Relaxed structures: Cmcm AgCuS(110) on Fd-3m Si(110)

2 cells of AgCuS(110) on 3 of Si(110), with [1-10] along [1-10]; the film is strained by +0.4% and −1.3% in the plane and +0.9% along its normal. The learned potential PET-MAD placed the film on the substrate, for up to three pairs of terminations. DFT then relaxed up to 6 Å on each side of the interface, with the rest of the substrate held and the rest of the film rigid, and the same atoms of each slab alone.

The interface (28 Ag, 28 Cu, 6 H, 28 S and 72 Si atoms), relaxed in r2SCAN+rVV10:
162
Lattice="3.8403 0 0 0 16.293 0 0 0 60.48" pbc="T T F"
H 0.008 2.223 6.838
H 1.932 4.58 6.838
H 0.008 7.654 6.838
H 1.932 10.011 6.838
H 0.008 13.085 6.838
H 1.932 15.443 6.838
Si 1.927 0.02 8.053
Si 0.008 1.355 8.054
Si 1.927 5.451 8.053
Si 0.008 6.786 8.054
Si 1.927 10.882 8.053
Si 0.008 12.217 8.054
Si 0.006 2.723 9.954
Si 1.927 4.077 9.952
Si 0.006 8.154 9.954
Si 1.927 9.508 9.952
Si 0.006 13.585 9.954
Si 1.927 14.939 9.952
Si 1.922 0.004 11.868
Si 0.004 1.359 11.866
Si 1.922 5.435 11.868
Si 0.004 6.79 11.866
Si 1.922 10.866 11.868
Si 0.004 12.221 11.866
Si 0 2.716 13.781
Si 1.92 4.073 13.781
Si 0 8.146 13.781
Si 1.92 9.504 13.781
Si 0 13.578 13.781
Si 1.92 14.935 13.781
Si 1.92 0 15.701
Si 0 1.358 15.701
Si 1.92 5.431 15.701
Si 0 6.789 15.701
Si 1.92 10.862 15.701
Si 0 12.22 15.701
Si 0 2.716 17.621
Si 1.92 4.073 17.621
Si 0 8.146 17.621
Si 1.92 9.504 17.621
Si 0 13.578 17.621
Si 1.92 14.935 17.621
Si 1.92 0 19.541
Si 0 1.358 19.541
Si 1.92 5.431 19.541
Si 0 6.789 19.541
Si 1.92 10.862 19.541
Si 0 12.22 19.541
Si 0 2.716 21.462
Si 1.92 4.073 21.462
Si 0 8.146 21.462
Si 1.92 9.504 21.462
Si 0 13.578 21.462
Si 1.92 14.935 21.462
Si 1.92 0 23.382
Si 0 1.358 23.382
Si 1.92 5.431 23.382
Si 0 6.789 23.382
Si 1.92 10.862 23.382
Si 0 12.22 23.382
Si 3.824 2.736 25.281
Si 1.903 4.078 25.303
Si 0 8.129 25.331
Si 1.927 9.503 25.315
Si 0.001 13.564 25.326
Si 1.917 14.918 25.277
Si 1.875 0.051 27.119
Si 3.804 1.388 27.184
Si 3.792 6.728 27.24
Si 1.872 5.374 27.27
Si 1.959 10.872 27.253
Si 0.048 12.232 27.289
Si 1.897 9.372 29.04
Si 1.901 3.884 29.122
Si 0.057 13.791 29.088
Si 2.012 15.139 29.095
Si 3.823 8.027 29.195
Si 3.792 2.519 29.253
Ag 2.706 0.721 30.691
Cu 0.111 6.185 30.665
Ag 1.628 11.015 30.888
S 1.989 4.95 31.096
S 3.32 12.88 31.066
Ag 2.132 7.907 31.292
Cu 1.666 14.5 31.423
Ag 0.621 2.532 31.954
S 0.679 9.507 32.634
S 1.03 16.249 32.667
Cu 3.198 4.746 33.09
Cu 0.011 13.226 33.223
Cu 2.916 0.648 33.552
Cu 2.565 9.186 33.636
S 1.262 4.935 34.372
S 1.866 13.088 34.457
Ag 0.198 2.841 34.914
Ag 0.139 6.972 34.989
Ag 0.629 10.974 34.962
Ag 0.514 15.109 35.207
S 2.967 0.863 35.791
S 2.967 9.009 35.791
Cu 1.512 4.936 36.676
Cu 1.512 13.083 36.676
Cu 1.032 0.863 36.978
Cu 1.032 9.009 36.978
S 3.416 4.936 37.863
S 3.416 13.082 37.863
Ag 2.253 2.899 38.54
Ag 2.254 6.974 38.539
Ag 2.253 11.045 38.54
Ag 2.254 15.12 38.539
S 1.088 0.863 39.216
S 1.088 9.009 39.216
Cu 3.473 4.936 40.101
Cu 3.473 13.083 40.101
Cu 2.993 0.863 40.403
Cu 2.993 9.009 40.403
S 1.537 4.936 41.288
S 1.537 13.082 41.288
Ag 0.374 2.899 41.965
Ag 0.375 6.974 41.964
Ag 0.374 11.045 41.965
Ag 0.375 15.12 41.964
S 3.049 0.863 42.641
S 3.049 9.009 42.641
Cu 1.594 4.936 43.527
Cu 1.594 13.083 43.527
Cu 1.114 0.863 43.828
Cu 1.114 9.009 43.828
S 3.498 4.936 44.714
S 3.498 13.082 44.714
Ag 2.335 2.899 45.391
Ag 2.336 6.974 45.389
Ag 2.335 11.045 45.391
Ag 2.336 15.12 45.389
S 1.17 0.863 46.067
S 1.17 9.009 46.067
Cu 3.555 4.936 46.952
Cu 3.555 13.083 46.952
Cu 3.075 0.863 47.254
Cu 3.075 9.009 47.254
S 1.619 4.936 48.139
S 1.619 13.082 48.139
Ag 0.367 2.941 48.863
Ag 0.364 6.932 48.856
Ag 0.367 11.088 48.863
Ag 0.364 15.079 48.856
S 3.046 0.864 49.487
S 3.046 9.011 49.487
Cu 1.661 4.936 50.37
Cu 1.661 13.083 50.37
Cu 1.105 0.858 50.635
Cu 1.105 9.005 50.635
S 3.57 4.939 51.623
S 3.57 13.085 51.623
Ag 2.24 2.983 52.136
Ag 2.232 6.89 52.137
Ag 2.24 11.13 52.136
Ag 2.232 15.037 52.137
S 1.244 0.869 52.902
S 1.244 9.015 52.902
Cu 3.164 0.845 53.672
Cu 3.164 8.991 53.672

The strained slab of Cmcm AgCuS(110) alone (28 Ag, 28 Cu and 28 S atoms), relaxed in r2SCAN+rVV10:
84
Lattice="3.8403 0 0 0 16.293 0 0 0 38.4" pbc="T T F"
S 3.346 4.889 7.668
S 3.292 12.922 7.702
Cu 1.433 5.047 8.625
Cu 1.377 13.266 8.601
Ag 3.096 7.151 8.73
Ag 2.521 10.83 8.733
Ag 3.798 2.756 8.775
Ag 3.285 15.218 8.754
S 1.063 0.705 9.335
S 1.252 8.859 9.33
Cu 3.386 4.956 10.295
Cu 3.352 12.972 10.261
Cu 2.954 0.837 10.578
Cu 3.19 8.998 10.595
S 1.469 4.935 11.463
S 1.431 13.065 11.454
Ag 0.371 2.821 12.02
Ag 0.325 15.152 12.08
Ag 0.339 6.99 12.162
Ag 0.298 11.028 12.16
S 2.923 0.864 12.819
S 2.923 9.01 12.819
Cu 1.468 4.937 13.705
Cu 1.468 13.083 13.705
Cu 0.988 0.864 14.007
Cu 0.988 9.01 14.007
S 3.372 4.937 14.892
S 3.372 13.083 14.892
Ag 2.209 2.9 15.569
Ag 2.209 6.975 15.568
Ag 2.209 11.046 15.569
Ag 2.209 15.121 15.568
S 1.044 0.864 16.245
S 1.044 9.01 16.245
Cu 3.429 4.937 17.13
Cu 3.429 13.083 17.13
Cu 2.949 0.864 17.432
Cu 2.949 9.01 17.432
S 1.493 4.937 18.317
S 1.493 13.083 18.317
Ag 0.329 2.9 18.994
Ag 0.33 6.975 18.993
Ag 0.329 11.046 18.994
Ag 0.33 15.121 18.993
S 3.005 0.864 19.67
S 3.005 9.01 19.67
Cu 1.549 4.937 20.556
Cu 1.549 13.083 20.556
Cu 1.07 0.864 20.857
Cu 1.07 9.01 20.857
S 3.454 4.937 21.743
S 3.454 13.083 21.743
Ag 2.291 2.9 22.419
Ag 2.292 6.975 22.418
Ag 2.291 11.046 22.419
Ag 2.292 15.121 22.418
S 1.126 0.864 23.096
S 1.126 9.01 23.096
Cu 3.511 4.937 23.981
Cu 3.511 13.083 23.981
Cu 3.031 0.864 24.283
Cu 3.031 9.01 24.283
S 1.575 4.937 25.168
S 1.575 13.083 25.168
Ag 0.322 2.942 25.892
Ag 0.319 6.933 25.885
Ag 0.322 11.088 25.892
Ag 0.319 15.079 25.885
S 3.001 0.865 26.516
S 3.001 9.011 26.516
Cu 1.617 4.937 27.399
Cu 1.617 13.083 27.399
Cu 1.061 0.859 27.663
Cu 1.061 9.006 27.663
S 3.526 4.939 28.652
S 3.526 13.086 28.652
Ag 2.195 2.984 29.164
Ag 2.188 6.891 29.166
Ag 2.195 11.13 29.164
Ag 2.188 15.037 29.166
S 1.2 0.87 29.931
S 1.2 9.016 29.931
Cu 3.12 0.846 30.701
Cu 3.12 8.992 30.701
